Relaxed point defects in Zn2Al3InSe8 (P1)

Each is one defect in a periodic cell, named by the atoms that it adds and removes. Nearby atoms may have rearranged, and its site needn't be the most stable one. Unless it was free, the lattice is the bulk crystal's, which may come from another functional.

One Se vacancy (Al12In4Se31Zn8, charge +2), relaxed in r2SCAN+rVV10:
55
Lattice="7.8372 -6.7902 6.4448 -7.8431 -6.7969 -6.4447 7.8521 -6.7901 -6.4629" pbc="T T T"
Se 1.943 -11.516 -10.568
Se -1.914 -11.404 -10.496
Al 3.941 -12.494 -9.657
Se -0.023 -12.307 -7.356
Se 2.169 -9.035 -7.364
Se 3.954 -12.545 -7.264
Se 5.674 -9.094 -7.305
Se 5.641 -15.861 -7.23
Se -2.18 -9.027 -7.215
Al 5.867 -18.101 -6.454
Al -2.008 -11.28 -6.512
Zn 2.013 -11.299 -6.388
Al 5.849 -11.322 -6.442
In 0.005 -7.893 -6.419
In 7.833 -7.91 -6.445
Se 3.884 -14.626 -4.204
Se 3.885 -7.864 -4.183
Se -1.812 -11.444 -4.088
Se -3.967 -7.928 -4.121
Se -1.892 -4.827 -4.128
Se 5.96 -11.408 -4.048
Se 1.921 -11.322 -3.95
Se 9.722 -11.29 -4.031
Se 1.931 -4.505 -3.976
Se 7.847 -14.672 -3.873
Se 7.793 -7.826 -3.852
Se 0.067 -7.838 -3.831
Al 3.939 -12.408 -3.25
Zn 5.75 -15.869 -3.235
Zn -1.936 -9.086 -3.22
Zn 5.8 -9.11 -3.187
Al 2.033 -9.047 -3.193
Al 9.765 -8.994 -3.227
Al 3.917 -5.637 -3.24
Al 11.812 -11.677 -3.103
Al 9.167 -16.38 -3.016
Se -0.069 -12.322 -0.981
Se 7.841 -12.309 -0.991
Se 3.959 -12.568 -0.855
Se 11.787 -12.497 -0.909
Se -0.029 -5.525 -0.901
Se 2.219 -8.964 -0.793
Se 10.021 -8.961 -0.847
Se 3.953 -5.75 -0.821
Se 2.192 -2.143 -0.831
Se 5.608 -9.055 -0.716
Zn 1.991 -11.284 -0.148
Al 5.854 -11.329 -0.083
Zn 2.015 -4.437 -0.073
Zn 9.808 -11.239 0.009
In -0.014 -7.963 -0.035
In 7.815 -7.949 -0.02
Se 7.878 -7.864 2.59
Al 9.895 -9.015 3.22
Zn 6.477 -9.599 3.416

One Se vacancy (Al12In4Se31Zn8, charge -2), loosely relaxed in r2SCAN+rVV10:
55
Lattice="7.8372 -6.7902 6.4448 -7.8431 -6.7969 -6.4447 7.8521 -6.7901 -6.4629" pbc="T T T"
Se -1.864 -11.452 -10.589
Se 2.023 -11.441 -10.486
Se -0.02 -12.285 -7.387
Se -2.078 -9.055 -7.424
Se 3.977 -12.513 -7.329
Se 5.665 -15.853 -7.239
Se 5.656 -9.036 -7.234
Se 2.288 -8.977 -7.135
Al 5.847 -18.054 -6.539
Al -2.015 -11.263 -6.517
Al 5.902 -11.304 -6.537
Zn 2.027 -11.272 -6.41
In 0.029 -7.978 -6.372
In 7.673 -14.593 -5.685
Se 3.843 -14.637 -4.176
Se -3.925 -7.946 -4.168
Se -1.977 -11.495 -4.118
Se 5.891 -11.42 -4.108
Se 3.836 -7.828 -4.101
Se -1.871 -4.623 -4.095
Se 1.893 -11.273 -3.954
Se 9.714 -11.323 -4.044
Se 1.936 -4.481 -4.026
Se 7.851 -7.891 -3.888
Se -0.04 -7.878 -3.81
Al 3.868 -12.458 -3.298
Al 11.682 -12.468 -3.294
Zn 5.797 -9.118 -3.259
Al 9.843 -9.06 -3.259
Al -3.856 -5.698 -3.281
Al 3.949 -5.551 -3.279
Zn -2.006 -9.217 -3.151
Zn 7.119 -16.247 -3.058
Al 1.957 -9.014 -3.097
Al 9.555 -16.025 -3.033
Se 7.823 -12.366 -0.975
Se -0.02 -12.289 -0.966
Se -0.06 -5.567 -0.969
Se 3.948 -12.515 -0.874
Se 11.791 -12.535 -0.885
Se 10.02 -8.963 -0.871
Se 3.932 -5.676 -0.873
Se 2.182 -2.162 -0.864
Se 5.626 -9.065 -0.787
Se 2.019 -8.899 -0.761
Al 5.854 -11.327 -0.067
Zn 9.844 -11.263 -0.053
Zn 1.885 -4.46 -0.087
Zn 2.024 -11.177 -0.048
In 7.816 -7.926 -0.035
In -0.007 -1.097 -0.034
Se 3.598 -7.945 2.378
Se 7.759 -7.896 2.56
Zn 5.676 -9.107 3.195
Al 9.835 -8.971 3.178

One Se vacancy (Al12In4Se31Zn8, charge +1, atomic moments summing to 0.5 μB), relaxed in r2SCAN+rVV10:
55
Lattice="7.8372 -6.7902 6.4448 -7.8431 -6.7969 -6.4447 7.8521 -6.7901 -6.4629" pbc="T T T"
Se 1.978 -11.581 -10.587
Se -1.953 -11.361 -10.507
Al 0.897 -10.081 -9.14
Se 0.038 -12.021 -7.475
Se 2.185 -8.991 -7.438
Se 5.66 -15.876 -7.259
Se 3.961 -12.547 -7.269
Se 5.693 -9.124 -7.291
Se -2.212 -8.926 -7.196
Al 5.829 -18.114 -6.469
Al 5.878 -11.36 -6.451
Al -2.019 -11.175 -6.517
In 7.847 -14.825 -6.374
In 0.056 -7.887 -6.424
In 7.833 -7.894 -6.448
Zn 2.135 -11.165 -6.339
Se 3.823 -14.601 -4.227
Se -3.93 -7.921 -4.162
Se 3.887 -7.864 -4.179
Se -1.844 -11.446 -4.116
Se 9.71 -11.341 -4.056
Se -1.879 -4.82 -4.128
Se 5.962 -11.43 -4.05
Se 1.933 -4.495 -3.992
Se 1.915 -11.299 -3.934
Se 7.877 -14.884 -3.763
Se 7.807 -7.851 -3.848
Se 0.075 -7.825 -3.828
Al 9.807 -9.045 -3.304
Zn 5.677 -15.801 -3.232
Al 3.931 -12.397 -3.249
Zn -1.918 -9.102 -3.249
Zn 5.805 -9.128 -3.195
Al 2.034 -9.025 -3.164
Al -3.903 -5.715 -3.211
Al 3.911 -5.634 -3.244
Al 11.795 -11.38 -2.966
Se -0.076 -12.308 -0.977
Se 7.851 -12.295 -0.992
Se 3.964 -12.555 -0.859
Se 11.797 -12.57 -0.91
Se 10.112 -9.006 -0.948
Se -0.019 -5.604 -0.877
Se 2.242 -8.962 -0.771
Se 3.994 -5.722 -0.834
Se 2.171 -2.175 -0.843
Se 5.625 -9.044 -0.738
Zn 1.993 -11.277 -0.122
Al 5.866 -11.313 -0.086
In 7.895 -7.884 -0.141
Zn 2.009 -4.476 -0.067
Zn 9.847 -11.26 -0.014
Se 7.851 -7.858 2.556
Al 9.845 -9.001 3.21
Zn 6.467 -9.581 3.407

One Se vacancy (Al12In4Se31Zn8, charge -1, atomic moments summing to 0.6 μB), relaxed in r2SCAN+rVV10:
55
Lattice="7.8372 -6.7902 6.4448 -7.8431 -6.7969 -6.4447 7.8521 -6.7901 -6.4629" pbc="T T T"
Se -1.843 -11.451 -10.593
Se 1.949 -11.386 -10.469
Se -2.006 -9.053 -7.541
Se -0.013 -12.314 -7.383
Se 3.939 -12.521 -7.304
Se 5.648 -15.877 -7.225
Se 5.674 -9.098 -7.224
Se 2.237 -8.956 -7.213
Al -1.988 -11.246 -6.551
Al 5.85 -18.109 -6.541
Al 5.87 -11.351 -6.478
Zn 2.002 -11.247 -6.426
In 0.015 -7.931 -6.385
In 7.707 -14.801 -5.86
Se -3.964 -7.904 -4.154
Se 3.862 -14.634 -4.148
Se -1.969 -11.416 -4.137
Se 5.894 -11.435 -4.062
Se 3.849 -7.83 -4.096
Se -1.908 -4.632 -4.072
Se 1.89 -11.256 -3.962
Se 9.717 -11.327 -4.02
Se 1.931 -4.491 -3.997
Se 7.844 -7.889 -3.867
Se -0.031 -7.834 -3.816
Zn 7.025 -16.083 -3.308
Al 3.858 -12.449 -3.272
Al -3.911 -5.659 -3.251
Al 3.953 -5.547 -3.271
Zn -2.016 -9.136 -3.173
Zn 5.8 -9.126 -3.23
Al 9.829 -9.06 -3.234
Al 9.636 -15.928 -3.128
Al 1.952 -9 -3.121
Se -0.023 -12.328 -0.984
Se 7.814 -12.33 -0.962
Se 11.785 -12.543 -0.888
Se 3.957 -5.683 -0.869
Se 3.935 -12.529 -0.847
Se 5.622 -9.061 -0.765
Se 10.021 -8.971 -0.848
Se -0.06 -5.697 -0.813
Se 2.179 -2.208 -0.84
Se 2.047 -8.923 -0.749
Zn 1.921 -4.496 -0.053
Al 5.836 -11.32 -0.045
Zn 9.842 -11.263 -0.026
Zn 1.999 -11.228 -0.042
In 7.817 -7.936 -0.004
In -0.006 -1.131 -0.007
Se 3.677 -7.903 2.34
Se 7.782 -7.887 2.587
Zn 5.723 -9.114 3.208
Al 9.852 -8.983 3.199
Al 3.862 -5.634 3.165

One Zn vacancy (Al12In4Se32Zn7, charge -1, atomic moments summing to 0.6 μB), relaxed in r2SCAN+rVV10:
55
Lattice="7.8372 -6.7902 6.4448 -7.8431 -6.7969 -6.4447 7.8521 -6.7901 -6.4629" pbc="T T T"
Se -1.896 -11.446 -10.513
Se 1.924 -11.32 -10.427
Se 5.83 -9.145 -7.606
Se -0.041 -12.364 -7.359
Se 3.951 -12.536 -7.313
Se 2.247 -8.997 -7.277
Se 5.677 -15.857 -7.215
Se -2.142 -9.077 -7.204
Al 5.846 -18.109 -6.48
Zn 1.995 -11.287 -6.477
Al 5.834 -11.27 -6.534
In 7.793 -7.954 -6.459
In 7.86 -14.719 -6.427
Al -1.992 -11.33 -6.449
In 0.05 -7.924 -6.437
Se 3.904 -14.676 -4.123
Se 5.919 -11.395 -4.117
Se -3.992 -7.89 -4.111
Se 3.907 -7.89 -4.122
Se -1.946 -11.437 -4.047
Se 1.909 -11.34 -3.997
Se 9.733 -11.303 -3.987
Se -1.901 -4.647 -4.043
Se 1.929 -4.53 -3.978
Se 7.841 -7.859 -3.862
Se 7.866 -14.687 -3.833
Se 0.027 -7.888 -3.84
Al 11.716 -12.466 -3.281
Al 3.923 -12.417 -3.263
Al -3.883 -5.614 -3.281
Al 3.922 -5.63 -3.253
Zn 5.85 -15.931 -3.217
Al 9.915 -15.82 -3.244
Zn -2.026 -9.127 -3.219
Al 2.005 -9.076 -3.21
Zn 5.861 -9.13 -3.158
Al 9.817 -9.045 -3.201
Se 3.941 -12.527 -0.861
Se 11.789 -12.524 -0.851
Se -0.039 -12.32 -0.917
Se 7.808 -12.314 -0.939
Se -0.027 -5.532 -0.931
Se 2.194 -8.994 -0.822
Se 10.009 -8.966 -0.816
Se 3.946 -5.727 -0.843
Se 2.206 -2.174 -0.79
Se 5.675 -9.096 -0.725
Zn 1.991 -11.281 0.019
Zn 9.838 -11.26 -0.008
Zn 1.987 -4.462 0.006
Al 5.833 -11.352 0.063
In 7.823 -7.954 0.153
Se 3.867 -7.85 2.282
Se 7.855 -7.905 2.708
Al 9.836 -9.042 3.258

One Al vacancy (Al11In4Se32Zn8, charge -3), relaxed in r2SCAN+rVV10:
55
Lattice="7.8372 -6.7902 6.4448 -7.8431 -6.7969 -6.4447 7.8521 -6.7901 -6.4629" pbc="T T T"
Se -1.908 -11.416 -10.511
Se 1.921 -11.326 -10.455
Se -0.036 -12.355 -7.37
Se 3.925 -12.539 -7.278
Se 2.206 -9.035 -7.299
Se 5.681 -15.856 -7.224
Se -2.117 -9.052 -7.188
Se 5.69 -9.042 -7.208
Al 5.856 -18.104 -6.478
Al -1.97 -11.303 -6.484
Al 5.812 -11.306 -6.474
In 0.074 -7.759 -6.502
Zn 1.974 -11.292 -6.449
Se 3.879 -14.673 -4.155
Se -1.932 -11.419 -4.068
Se 5.866 -11.43 -4.096
Se -3.972 -7.856 -4.108
Se 3.891 -7.865 -4.125
Se -1.926 -4.665 -4.072
Se 1.884 -11.311 -3.999
Se 9.766 -11.305 -3.993
Se 1.939 -4.531 -4
Se 7.869 -14.66 -3.853
Se 0.032 -7.892 -3.859
Se 7.872 -7.903 -3.875
Al 3.912 -5.625 -3.251
Zn 5.819 -15.887 -3.194
Al 9.857 -15.863 -3.232
Al 3.858 -12.43 -3.163
Zn -2.011 -9.094 -3.236
Al 2 -9.054 -3.205
Al 9.862 -9.035 -3.18
Al -3.854 -5.553 -3.236
Zn 5.85 -9.142 -3.086
Se 3.966 -12.496 -0.874
Se 11.806 -12.497 -0.859
Se -0.029 -12.29 -0.909
Se 7.726 -12.222 -0.869
Se -0.047 -5.514 -0.926
Se 2.201 -8.961 -0.819
Se 10.023 -8.958 -0.808
Se 3.96 -5.724 -0.839
Se 2.212 -2.195 -0.841
Se 5.708 -9.375 -0.75
Zn 9.742 -11.309 -0.095
In 7.674 -8.044 -0.062
Zn 2.117 -11.307 -0.044
In 0.013 -7.924 0.012
Zn 1.987 -4.468 -0.006
In 0.026 -1.127 -0.003
Se 3.894 -7.875 2.325
Se 7.854 -7.894 2.576
Zn 5.866 -9.269 3.226
Al 9.834 -9.055 3.207
Al 3.902 -5.641 3.199

One Al vacancy (Al11In4Se32Zn8, charge -2, atomic moments summing to 0.6 μB), loosely relaxed in r2SCAN+rVV10:
55
Lattice="7.8372 -6.7902 6.4448 -7.8431 -6.7969 -6.4447 7.8521 -6.7901 -6.4629" pbc="T T T"
Se -1.902 -11.408 -10.508
Se 1.918 -11.314 -10.456
Se -0.073 -12.372 -7.38
Se 3.883 -12.493 -7.294
Se 2.104 -8.954 -7.278
Se 5.699 -15.837 -7.217
Se -2.159 -9.034 -7.196
Se 5.654 -9.038 -7.197
Al 5.849 -18.092 -6.473
Al -1.982 -11.287 -6.466
Al 5.8 -11.308 -6.502
Zn 1.928 -11.249 -6.463
In 7.848 -7.923 -6.451
In -0.045 -7.685 -6.469
Se 3.858 -14.694 -4.166
Se 5.85 -11.493 -4.125
Se -1.92 -11.402 -4.056
Se 3.958 -7.908 -4.056
Se -3.965 -7.843 -4.12
Se -1.908 -4.676 -4.061
Se 1.859 -11.306 -4.011
Se 9.776 -11.305 -3.987
Se 1.937 -4.555 -4.005
Se 7.869 -14.651 -3.856
Se 7.869 -7.917 -3.851
Se 0.037 -7.849 -3.853
Al -3.862 -5.546 -3.251
Zn 5.817 -15.878 -3.207
Al 9.851 -15.85 -3.228
Al 3.822 -12.453 -3.189
Zn -2.011 -9.075 -3.226
Al 2.004 -9.058 -3.215
Al 9.882 -9.031 -3.19
Al 3.933 -5.634 -3.246
Zn 5.903 -9.244 -3.104
Se 7.772 -12.106 -1.019
Se 3.949 -12.503 -0.894
Se -0.05 -12.304 -0.913
Se -0.047 -5.507 -0.939
Se 11.791 -12.499 -0.849
Se 2.226 -8.978 -0.827
Se 10.07 -8.918 -0.811
Se 3.959 -5.714 -0.831
Se 2.19 -2.19 -0.832
Se 5.918 -9.694 -0.724
Zn 9.803 -11.235 -0.064
Zn 2.085 -11.322 -0.048
In 7.731 -8.041 -0.031
In 0.041 -7.908 0.01
Zn 1.969 -4.462 0.002
Se 3.907 -7.882 2.335
Se 7.845 -7.898 2.593
Al 9.825 -9.069 3.218
Al 3.916 -5.639 3.198
Zn 5.874 -9.28 3.254

One In vacancy (Al12In3Se32Zn8, charge -2, atomic moments summing to 0.6 μB), relaxed in r2SCAN+rVV10:
55
Lattice="7.8372 -6.7902 6.4448 -7.8431 -6.7969 -6.4447 7.8521 -6.7901 -6.4629" pbc="T T T"
Se -1.933 -11.442 -10.543
Se 1.962 -11.328 -10.461
Se -0.027 -12.313 -7.371
Se 3.973 -12.529 -7.288
Se 2.222 -8.99 -7.305
Se 6.27 -15.816 -7.197
Se -2.194 -9.083 -7.249
Se 5.629 -9.081 -7.168
In 0.006 -7.95 -6.561
Al 5.919 -18.045 -6.515
Al 5.969 -11.37 -6.523
Al -2.019 -11.315 -6.47
Zn 2.035 -11.257 -6.461
In 7.841 -7.998 -6.437
Se 3.904 -14.679 -4.117
Se -1.919 -11.425 -4.068
Se 5.935 -11.432 -4.072
Se -3.924 -7.897 -4.072
Se 3.846 -7.903 -4.053
Se 7.888 -14.67 -3.982
Se 1.92 -11.33 -3.996
Se 9.771 -11.319 -4.002
Se 0.011 -7.863 -3.98
Se -1.893 -4.638 -4.045
Se 1.913 -4.531 -3.974
Se 7.875 -7.91 -3.831
Zn 6 -15.888 -3.265
Al 9.739 -15.815 -3.255
Al 3.926 -12.421 -3.266
Zn 5.826 -9.158 -3.207
Al 9.873 -9.078 -3.203
Al -3.917 -5.631 -3.224
Al 3.917 -5.631 -3.239
Zn -1.94 -9.117 -3.125
Al 1.911 -9.064 -3.149
Se 7.801 -12.279 -0.959
Se -0.02 -12.414 -0.915
Se 11.822 -12.445 -0.862
Se -0.048 -5.666 -0.883
Se 3.923 -12.461 -0.846
Se 10.073 -8.969 -0.808
Se 1.562 -8.939 -0.813
Se 3.926 -5.729 -0.835
Se 2.215 -2.2 -0.799
Se 5.621 -9.044 -0.742
Zn 1.837 -4.523 -0.07
Al 5.84 -11.299 -0.002
Zn 9.829 -11.261 0.005
Zn 1.952 -11.18 -0.037
In 7.842 -7.931 0.01
Se 3.872 -7.884 2.334
Se 7.859 -7.907 2.609
Al 3.907 -5.632 3.185
Zn 5.802 -9.124 3.285
Al 9.865 -9.052 3.26

One interstitial Se atom (Al12In4Se33Zn8, charge -2), loosely relaxed in r2SCAN+rVV10:
57
Lattice="7.8372 -6.7902 6.4448 -7.8431 -6.7969 -6.4447 7.8521 -6.7901 -6.4629" pbc="T T T"
Se -1.951 -11.478 -10.611
Se 1.512 -11.55 -10.386
Se 4.004 -12.507 -7.389
Se 2.268 -8.992 -7.442
Se 5.71 -15.841 -7.259
Se -0.03 -12.296 -7.297
Se 5.78 -9.16 -7.285
Se -2.151 -9.045 -7.206
Al 5.827 -18.108 -6.573
Al 5.879 -11.374 -6.455
Al -2.021 -11.285 -6.463
Zn 2.096 -11.236 -6.528
In 0.111 -7.946 -6.545
In 7.928 -14.762 -6.391
In 7.86 -7.932 -6.411
Se 3.883 -14.689 -4.127
Se 5.955 -11.48 -4.052
Se -2.056 -11.371 -4.062
Se 3.896 -7.962 -4.13
Se -3.97 -7.704 -4.122
Se 1.978 -11.452 -4.044
Se -1.344 -5.266 -4.046
Se 1.957 -4.514 -4.049
Se 9.586 -10.9 -3.931
Se 0.121 -8.105 -3.939
Se 7.722 -14.804 -3.835
Se 7.714 -7.717 -3.825
Al 9.883 -15.922 -3.44
Al -3.862 -5.357 -3.374
Al 11.503 -12.164 -3.315
Zn -2.058 -9.049 -3.261
Al 3.914 -5.666 -3.332
Zn 5.762 -16.015 -3.226
Al 3.961 -12.471 -3.187
Al 2.049 -9.227 -3.214
Zn 5.873 -9.187 -3.177
Al 9.796 -8.705 -3.169
Se -0.08 -12.373 -1.023
Se 7.813 -12.322 -1.033
Se 11.741 -12.49 -0.93
Se 3.963 -5.675 -0.941
Se 0.031 -5.573 -0.869
Se 3.963 -12.504 -0.785
Se 2.186 -9.143 -0.839
Se 10.037 -8.879 -0.782
Se 2.203 -2.207 -0.807
Se 5.707 -9.14 -0.727
Zn 9.794 -11.23 -0.097
Zn 1.889 -11.388 0.139
In 7.811 -7.915 0.06
Zn 2.014 -4.506 0.114
Al 5.903 -11.382 0.178
Se 3.028 -7.147 1.864
Se 4.196 -9.916 2.304
Se 7.852 -7.94 2.654
Zn 6.359 -9.739 3.287
Al 9.87 -9.06 3.255

One interstitial Se atom (Al12In4Se33Zn8, charge -1, atomic moments summing to 0.6 μB), loosely relaxed in r2SCAN+rVV10:
57
Lattice="7.8372 -6.7902 6.4448 -7.8431 -6.7969 -6.4447 7.8521 -6.7901 -6.4629" pbc="T T T"
Se -1.956 -11.479 -10.579
Se 1.564 -11.534 -10.416
Se 3.981 -12.491 -7.394
Se 2.257 -9.002 -7.395
Se 5.673 -15.856 -7.259
Se -0.039 -12.307 -7.325
Se 5.785 -9.141 -7.254
Se -2.167 -9.057 -7.206
Al 5.828 -18.115 -6.543
Al 5.87 -11.371 -6.455
Al -2.021 -11.299 -6.464
Zn 2.059 -11.256 -6.499
In 0.08 -7.956 -6.529
In 7.875 -14.782 -6.416
In 7.88 -7.917 -6.41
Se 3.891 -14.674 -4.154
Se 5.949 -11.474 -4.055
Se -2.004 -11.381 -4.057
Se 3.889 -7.949 -4.143
Se -3.986 -7.725 -4.118
Se -1.496 -5.196 -4.07
Se 1.946 -11.423 -4.026
Se 9.637 -11.04 -3.974
Se 1.931 -4.519 -4.026
Se 0.094 -8.022 -3.92
Se 7.727 -14.791 -3.843
Se 7.76 -7.771 -3.826
Al 9.81 -15.959 -3.351
Al -3.937 -5.349 -3.363
Al 11.598 -12.202 -3.264
Zn -2.06 -9.045 -3.264
Al 3.897 -5.673 -3.31
Zn 5.756 -16 -3.225
Al 3.943 -12.456 -3.208
Al 2.029 -9.183 -3.219
Zn 5.864 -9.177 -3.198
Al 9.817 -8.819 -3.196
Se -0.076 -12.356 -1.011
Se 7.84 -12.334 -1.031
Se 11.757 -12.526 -0.891
Se 3.946 -5.698 -0.909
Se 0.009 -5.58 -0.882
Se 3.959 -12.512 -0.802
Se 2.178 -9.097 -0.841
Se 5.708 -9.125 -0.75
Se 10.05 -8.919 -0.807
Se 2.217 -2.184 -0.824
Zn 9.814 -11.242 -0.069
In 7.835 -7.927 0.03
Zn 2.001 -4.468 0.038
Zn 1.913 -11.355 0.081
Al 5.911 -11.378 0.077
Se 3.123 -7.284 1.959
Se 4.28 -9.772 2.289
Se 7.883 -7.909 2.632
Al 9.886 -9.049 3.236
Zn 6.408 -9.662 3.352

One interstitial Zn atom (Al12In4Se32Zn9, charge +2), relaxed in r2SCAN+rVV10:
57
Lattice="7.8372 -6.7902 6.4448 -7.8431 -6.7969 -6.4447 7.8521 -6.7901 -6.4629" pbc="T T T"
Se -1.981 -11.306 -10.575
Se 2.031 -11.228 -10.525
Zn 0.027 -12.401 -9.694
Se 5.67 -15.803 -7.263
Se 3.99 -12.515 -7.303
Se 0.012 -12.284 -7.265
Se 2.192 -8.908 -7.306
Se -2.172 -8.998 -7.238
Se 5.634 -9.022 -7.232
Al 5.865 -18.058 -6.606
Al 5.893 -11.272 -6.501
Al -2.056 -11.23 -6.485
Zn 2.152 -11.16 -6.451
In 0.004 -7.849 -6.443
Se 3.88 -14.608 -4.196
Se -3.941 -7.836 -4.183
Se 3.884 -7.826 -4.195
Se -1.895 -11.4 -4.101
Se 5.976 -11.385 -4.09
Se -1.893 -4.586 -4.094
Se 1.931 -11.281 -4.022
Se 9.758 -11.28 -4.022
Se 1.933 -4.485 -4.036
Se 7.867 -14.582 -3.904
Se 7.864 -7.953 -3.945
Se 0.026 -7.809 -3.86
Al 3.942 -12.371 -3.288
Zn -1.977 -9.092 -3.255
Zn 5.834 -15.737 -3.222
Al 9.843 -15.711 -3.229
Zn 5.735 -9.118 -3.214
Al 1.995 -9.011 -3.244
Al 9.937 -9.039 -3.223
Al -3.839 -5.638 -3.234
Al 3.864 -5.625 -3.244
Se -0.015 -12.277 -0.986
Se 7.831 -12.251 -0.989
Se -0.009 -5.466 -0.994
Se 3.964 -12.511 -0.878
Se 11.815 -12.5 -0.892
Se 2.207 -8.923 -0.858
Se 3.955 -5.714 -0.853
Se 5.631 -9.015 -0.775
Se 10.079 -8.911 -0.849
Se 2.231 -2.139 -0.849
Zn 2.019 -11.224 -0.155
In -0.003 -1.123 -0.151
Al 5.853 -11.283 -0.059
Zn 9.868 -11.224 -0.061
In 7.846 -8.014 0.011
In 0.005 -7.871 -0.043
Zn 1.989 -4.424 -0.029
Se 3.892 -7.836 2.262
Se 7.868 -7.837 2.582
Zn 5.829 -9.082 3.222
Al 9.863 -9.015 3.207
Al 3.918 -5.59 3.158

One interstitial Al atom (Al13In4Se32Zn8, charge +3), loosely relaxed in r2SCAN+rVV10:
57
Lattice="7.8372 -6.7902 6.4448 -7.8431 -6.7969 -6.4447 7.8521 -6.7901 -6.4629" pbc="T T T"
Se -1.843 -11.439 -10.48
Se 1.946 -11.384 -10.401
Al 3.957 -12.473 -9.64
Se 0.022 -12.296 -7.406
Se 2.245 -8.953 -7.276
Se 5.673 -15.874 -7.202
Se 3.984 -12.561 -7.242
Se -2.173 -9.07 -7.166
Se 5.693 -9.048 -7.196
Al 5.864 -11.306 -6.466
Zn 2.067 -11.243 -6.455
Al 5.893 -18.117 -6.449
Al -1.846 -11.267 -6.378
In 0.027 -7.921 -6.44
In 7.716 -14.626 -6.345
Se 3.928 -14.675 -4.13
Se 5.999 -11.448 -4.057
Se -3.921 -7.9 -4.115
Se 3.931 -7.884 -4.123
Se -1.82 -11.45 -4
Se 1.942 -11.344 -3.983
Se -1.874 -4.691 -4.018
Se 1.925 -4.543 -3.954
Se 9.752 -11.334 -3.935
Se 7.885 -14.639 -3.786
Se 0.062 -7.847 -3.838
Se 7.907 -7.828 -3.837
Zn 5.913 -9.125 -3.381
Al 3.952 -5.618 -3.358
Al 3.961 -12.426 -3.253
Al 2.024 -9.068 -3.323
Zn 5.845 -15.919 -3.182
Al 9.772 -15.937 -3.178
Zn -1.954 -9.105 -3.188
Al 9.873 -9.037 -3.195
Se -0.012 -5.514 -0.958
Se -0.002 -12.315 -0.947
Se 7.835 -12.302 -0.948
Se 3.977 -12.551 -0.835
Se 11.828 -12.535 -0.842
Se 2.061 -9.07 -0.83
Se 5.853 -9.109 -0.793
Se 10.094 -9.002 -0.808
Se 3.972 -5.647 -0.825
Se 2.253 -2.191 -0.777
Al 5.869 -11.429 0.05
Zn 9.859 -11.28 0.015
Al 3.958 -7.902 0.004
In 0.043 -1.127 0.026
Zn 2.017 -11.444 0.083
In 8.045 -7.818 0.113
Zn 1.866 -4.402 0.099
Se 3.933 -7.889 2.414
Se 7.92 -7.847 2.676
Al 3.954 -5.488 3.245
Zn 6.043 -9.238 3.319
Al 9.912 -9.062 3.274

One interstitial Al atom (Al13In4Se32Zn8, charge +2, atomic moments summing to 0.6 μB), relaxed in r2SCAN+rVV10:
57
Lattice="7.8372 -6.7902 6.4448 -7.8431 -6.7969 -6.4447 7.8521 -6.7901 -6.4629" pbc="T T T"
Se -1.85 -11.44 -10.496
Se 1.948 -11.373 -10.397
Al 3.955 -12.467 -9.643
Se 0.025 -12.279 -7.416
Se 2.287 -8.96 -7.261
Se 5.574 -15.88 -7.237
Se 3.987 -12.554 -7.245
Se 5.668 -9.042 -7.187
Se -2.196 -9.076 -7.15
Al 5.864 -18.1 -6.469
Al 5.873 -11.301 -6.471
Zn 2.057 -11.249 -6.458
In 0.036 -7.923 -6.505
Al -1.839 -11.276 -6.386
In 7.669 -14.658 -6.307
Se 3.923 -14.68 -4.115
Se 5.993 -11.449 -4.059
Se -3.917 -7.876 -4.145
Se 3.936 -7.87 -4.13
Se -1.828 -11.455 -4.006
Se 1.947 -11.351 -3.985
Se -1.88 -4.684 -4.024
Se 1.93 -4.537 -3.956
Se 9.758 -11.342 -3.943
Se 0.068 -7.873 -3.875
Se 7.919 -7.851 -3.861
Se 7.869 -14.629 -3.673
Zn 5.912 -9.122 -3.369
Al 3.951 -5.615 -3.352
Al 2.037 -9.071 -3.321
Zn 5.841 -15.937 -3.161
Al 9.768 -15.928 -3.158
Al 3.961 -12.427 -3.246
Zn -1.963 -9.102 -3.199
Al 9.898 -9.042 -3.208
Se -0.026 -5.5 -0.973
Se -0.002 -12.281 -0.925
Se 7.84 -12.261 -0.924
Se 2.07 -9.07 -0.851
Se 3.974 -12.57 -0.828
Se 11.824 -12.576 -0.841
Se 5.839 -9.107 -0.805
Se 10.187 -9.003 -0.844
Se 3.97 -5.649 -0.824
Se 2.28 -2.202 -0.755
Al 5.854 -11.406 0.042
Zn 9.884 -11.253 0.007
Al 3.953 -7.92 -0.026
In 0.046 -1.127 -0.02
Zn 2.03 -11.415 0.085
In 8.088 -7.847 0.14
Zn 1.848 -4.418 0.09
Se 3.928 -7.893 2.396
Se 7.926 -7.831 2.768
Al 3.953 -5.502 3.246
Zn 6.051 -9.241 3.332
Al 9.906 -9.064 3.304
